Relaxed surfaces of Hf2ScVGe4Se12 (Pm)

Miller indices refer to the conventional cell with roughly a = 9.5 Å, b = 3.7 Å, c = 14.2 Å, beta = 90.0°. A slab's termination, or an adsorbate's site, needn't be the most stable one. Unless it was free, the lattice is the bulk crystal's, which may come from another functional.

A (001) slab (8 Ge, 4 Hf, 2 Sc, 24 Se and 2 V atoms), relaxed in RPBE with the first 20 atoms held:
40
Lattice="3.7288 0 0 0 19.0413 0 0 0 27.8717" pbc="T T F"
V 0 3.355 10.815
Se 0 7.91 10.835
V 0 12.876 10.815
Se 0 17.43 10.835
Se 1.864 4.628 11.966
Se 1.864 14.149 11.966
Ge 1.864 0.592 12.066
Ge 1.864 10.113 12.066
Se 0 2.017 13.018
Se 0 11.538 13.018
Se 0 6.802 14.266
Se 0 16.323 14.266
Ge 1.864 5.284 15.171
Ge 1.864 14.805 15.171
Se 1.864 0.164 15.651
Se 1.864 9.684 15.651
Hf 0 8.025 16.626
Hf 0 17.545 16.626
Se 0 3.155 17.068
Se 0 12.675 17.068
Se 1.864 7.634 7.436
Se 1.864 17.154 7.436
Ge 0 9.006 8.52
Ge 0 18.527 8.52
Se 0 4.587 8.698
Se 0 14.108 8.698
Sc 1.864 6.246 9.753
Sc 1.864 15.766 9.753
Se 1.864 1.827 9.877
Se 1.864 11.348 9.877
Se 1.864 6.361 17.576
Se 1.864 15.881 17.576
Hf 1.864 1.473 18.068
Hf 1.864 10.994 18.068
Se 0 9.322 19.015
Se 0 18.842 19.015
Ge 0 4.22 19.433
Ge 0 13.74 19.433
Se 1.864 2.736 20.431
Se 1.864 12.256 20.431

A (001) slab (8 Ge, 4 Hf, 2 Sc, 24 Se and 2 V atoms), relaxed in RPBE with the first 28 atoms held:
40
Lattice="3.7288 0 0 0 19.0413 0 0 0 27.8717" pbc="T T F"
Se 1.864 7.634 6.186
Se 1.864 17.154 6.186
Ge 0 9.006 7.27
Ge 0 18.527 7.27
Se 0 4.587 7.448
Se 0 14.108 7.448
Sc 1.864 6.246 8.503
Sc 1.864 15.766 8.503
Se 1.864 1.827 8.627
Se 1.864 11.348 8.627
V 0 3.355 9.565
Se 0 7.91 9.585
V 0 12.876 9.565
Se 0 17.43 9.585
Se 1.864 4.628 10.716
Se 1.864 14.149 10.716
Ge 1.864 0.592 10.816
Ge 1.864 10.113 10.816
Se 0 2.017 11.768
Se 0 11.538 11.768
Se 0 6.802 13.016
Se 0 16.323 13.016
Ge 1.864 5.284 13.921
Ge 1.864 14.805 13.921
Se 1.864 0.164 14.401
Se 1.864 9.684 14.401
Hf 0 8.025 15.376
Hf 0 17.545 15.376
Se 0 3.073 15.988
Se 0 12.594 15.988
Se 1.864 6.339 16.315
Se 1.864 15.86 16.315
Hf 1.864 1.385 16.922
Hf 1.864 10.906 16.922
Se 0 9.212 17.82
Se 0 18.732 17.82
Ge 0 4.118 18.344
Ge 0 13.639 18.344
Se 1.864 2.611 19.308
Se 1.864 12.132 19.308

A (001) slab with H added as an adsorbate (16 Ge, 1 H, 8 Hf, 4 Sc, 48 Se and 4 V atoms, net moment 0.2 μB), relaxed in RPBE with the first 52 atoms held:
81
Lattice="7.4576 0 0 0 19.0413 0 0 0 27.8717" pbc="T T F"
Se 1.864 2.736 6.19
Se 5.593 2.736 6.19
Se 1.864 12.256 6.19
Se 5.593 12.256 6.19
Ge 0 4.22 7.188
Ge 3.729 4.22 7.188
Ge 0 13.74 7.188
Ge 3.729 13.74 7.188
Se 0 9.322 7.606
Se 3.729 9.322 7.606
Se 0 18.842 7.606
Se 3.729 18.842 7.606
Hf 1.864 1.473 8.553
Hf 5.593 1.473 8.553
Hf 1.864 10.994 8.553
Hf 5.593 10.994 8.553
Se 1.864 6.361 9.046
Se 5.593 6.361 9.046
Se 1.864 15.881 9.046
Se 5.593 15.881 9.046
Se 0 3.155 9.554
Se 3.729 3.155 9.554
Se 0 12.675 9.554
Se 3.729 12.675 9.554
Hf 0 8.025 9.996
Hf 3.729 8.025 9.996
Hf 0 17.545 9.996
Hf 3.729 17.545 9.996
Se 1.864 0.164 10.971
Se 5.593 0.164 10.971
Se 1.864 9.684 10.971
Se 5.593 9.684 10.971
Ge 1.864 5.284 11.451
Ge 5.593 5.284 11.451
Ge 1.864 14.805 11.451
Ge 5.593 14.805 11.451
Se 0 6.802 12.356
Se 3.729 6.802 12.356
Se 0 16.323 12.356
Se 3.729 16.323 12.356
Se 0 2.017 13.604
Se 3.729 2.017 13.604
Se 0 11.538 13.604
Se 3.729 11.538 13.604
Ge 1.864 0.592 14.556
Ge 5.593 0.592 14.556
Ge 1.864 10.113 14.556
Ge 5.593 10.113 14.556
Se 1.864 4.628 14.655
Se 5.593 4.628 14.655
Se 1.864 14.149 14.655
Se 5.593 14.149 14.655
V 3.73 3.58 15.682
V 0 13.045 15.688
V 3.729 12.562 15.847
V 0.001 3.057 15.905
Se 0 7.84 16.066
Se 3.729 7.91 16.11
Se 3.728 17.291 16.165
Se 0 17.462 16.403
Se 1.906 1.805 16.748
Se 5.551 1.806 16.747
Se 1.858 11.297 16.751
Se 5.599 11.296 16.751
Sc 1.866 6.192 17.018
Sc 5.592 6.192 17.019
Sc 1.916 15.551 17.045
Sc 5.541 15.551 17.045
Se 3.73 4.404 17.942
Se 0.001 4.475 17.906
Se 0 13.848 17.956
Se 3.729 13.92 18.018
Ge 0.001 8.771 18.483
Ge 3.728 8.86 18.489
Ge 3.728 18.273 18.539
Ge 0 17.898 18.753
H 0.003 0.362 19.108
Se 1.884 7.335 19.44
Se 5.574 7.336 19.441
Se 1.911 16.72 19.611
Se 5.546 16.721 19.611

A (001) slab with OH added as an adsorbate (16 Ge, 1 H, 8 Hf, 1 O, 4 Sc, 48 Se and 4 V atoms, net moment 0.1 μB), relaxed in RPBE with the first 52 atoms held:
82
Lattice="7.4576 0 0 0 19.0413 0 0 0 27.8717" pbc="T T F"
Se 1.864 2.736 6.19
Se 5.593 2.736 6.19
Se 1.864 12.256 6.19
Se 5.593 12.256 6.19
Ge 0 4.22 7.188
Ge 3.729 4.22 7.188
Ge 0 13.74 7.188
Ge 3.729 13.74 7.188
Se 0 9.322 7.606
Se 3.729 9.322 7.606
Se 0 18.842 7.606
Se 3.729 18.842 7.606
Hf 1.864 1.473 8.553
Hf 5.593 1.473 8.553
Hf 1.864 10.994 8.553
Hf 5.593 10.994 8.553
Se 1.864 6.361 9.046
Se 5.593 6.361 9.046
Se 1.864 15.881 9.046
Se 5.593 15.881 9.046
Se 0 3.155 9.554
Se 3.729 3.155 9.554
Se 0 12.675 9.554
Se 3.729 12.675 9.554
Hf 0 8.025 9.996
Hf 3.729 8.025 9.996
Hf 0 17.545 9.996
Hf 3.729 17.545 9.996
Se 1.864 0.164 10.971
Se 5.593 0.164 10.971
Se 1.864 9.684 10.971
Se 5.593 9.684 10.971
Ge 1.864 5.284 11.451
Ge 5.593 5.284 11.451
Ge 1.864 14.805 11.451
Ge 5.593 14.805 11.451
Se 0 6.802 12.356
Se 3.729 6.802 12.356
Se 0 16.323 12.356
Se 3.729 16.323 12.356
Se 0 2.017 13.604
Se 3.729 2.017 13.604
Se 0 11.538 13.604
Se 3.729 11.538 13.604
Ge 1.864 0.592 14.556
Ge 5.593 0.592 14.556
Ge 1.864 10.113 14.556
Ge 5.593 10.113 14.556
Se 1.864 4.628 14.655
Se 5.593 4.628 14.655
Se 1.864 14.149 14.655
Se 5.593 14.149 14.655
V 3.732 3.584 15.686
V 0 13.049 15.686
V 3.732 12.554 15.845
V 7.432 3.067 15.908
Se 7.454 7.841 16.059
Se 3.727 7.912 16.104
Se 3.74 17.29 16.237
Se 0.009 17.487 16.546
Se 1.902 1.815 16.742
Se 5.529 1.812 16.743
Se 1.862 11.292 16.75
Se 5.599 11.29 16.751
Sc 1.864 6.193 17.009
Sc 5.589 6.196 17.015
Sc 1.928 15.531 17.06
Sc 5.546 15.532 17.063
Se 3.725 4.41 17.942
Se 7.453 4.482 17.911
Se 0.006 13.815 17.959
Se 3.736 13.893 18.026
Ge 7.455 8.771 18.478
Ge 3.726 8.857 18.485
Ge 3.747 18.192 18.66
Ge 0 17.778 18.925
H 0.378 1.038 18.961
Se 1.881 7.336 19.435
Se 5.572 7.336 19.437
O 7.35 0.425 19.545
Se 1.95 16.582 19.678
Se 5.531 16.582 19.691

A (001) slab (16 Ge, 8 Hf, 4 Sc, 48 Se and 4 V atoms), relaxed in RPBE with the first 52 atoms held:
80
Lattice="7.4576 0 0 0 19.0413 0 0 0 27.8717" pbc="T T F"
Se 1.864 2.736 6.19
Se 5.593 2.736 6.19
Se 1.864 12.256 6.19
Se 5.593 12.256 6.19
Ge 0 4.22 7.188
Ge 3.729 4.22 7.188
Ge 0 13.74 7.188
Ge 3.729 13.74 7.188
Se 0 9.322 7.606
Se 3.729 9.322 7.606
Se 0 18.842 7.606
Se 3.729 18.842 7.606
Hf 1.864 1.473 8.553
Hf 5.593 1.473 8.553
Hf 1.864 10.994 8.553
Hf 5.593 10.994 8.553
Se 1.864 6.361 9.046
Se 5.593 6.361 9.046
Se 1.864 15.881 9.046
Se 5.593 15.881 9.046
Se 0 3.155 9.554
Se 3.729 3.155 9.554
Se 0 12.675 9.554
Se 3.729 12.675 9.554
Hf 0 8.025 9.996
Hf 3.729 8.025 9.996
Hf 0 17.545 9.996
Hf 3.729 17.545 9.996
Se 1.864 0.164 10.971
Se 5.593 0.164 10.971
Se 1.864 9.684 10.971
Se 5.593 9.684 10.971
Ge 1.864 5.284 11.451
Ge 5.593 5.284 11.451
Ge 1.864 14.805 11.451
Ge 5.593 14.805 11.451
Se 0 6.802 12.356
Se 3.729 6.802 12.356
Se 0 16.323 12.356
Se 3.729 16.323 12.356
Se 0 2.017 13.604
Se 3.729 2.017 13.604
Se 0 11.538 13.604
Se 3.729 11.538 13.604
Ge 1.864 0.592 14.556
Ge 5.593 0.592 14.556
Ge 1.864 10.113 14.556
Ge 5.593 10.113 14.556
Se 1.864 4.628 14.655
Se 5.593 4.628 14.655
Se 1.864 14.149 14.655
Se 5.593 14.149 14.655
V 3.729 3.555 15.682
V 0 13.073 15.686
V 0.001 3.088 15.897
V 3.729 12.614 15.9
Se 0 7.83 16.044
Se 3.728 7.893 16.077
Se 3.729 17.346 16.052
Se 0 17.415 16.087
Se 1.883 1.802 16.748
Se 5.577 1.802 16.749
Se 1.846 11.324 16.748
Se 5.611 11.324 16.749
Sc 1.865 6.188 17.013
Sc 5.593 6.188 17.012
Sc 1.862 15.705 17.015
Sc 5.595 15.705 17.016
Se 3.729 4.406 17.937
Se 0 4.479 17.923
Se 0 13.924 17.942
Se 3.729 13.997 17.928
Ge 0 8.792 18.44
Ge 3.729 8.873 18.44
Ge 3.728 18.312 18.449
Ge 0 18.393 18.449
Se 1.884 7.372 19.419
Se 5.574 7.371 19.419
Se 1.843 16.886 19.422
Se 5.614 16.888 19.423
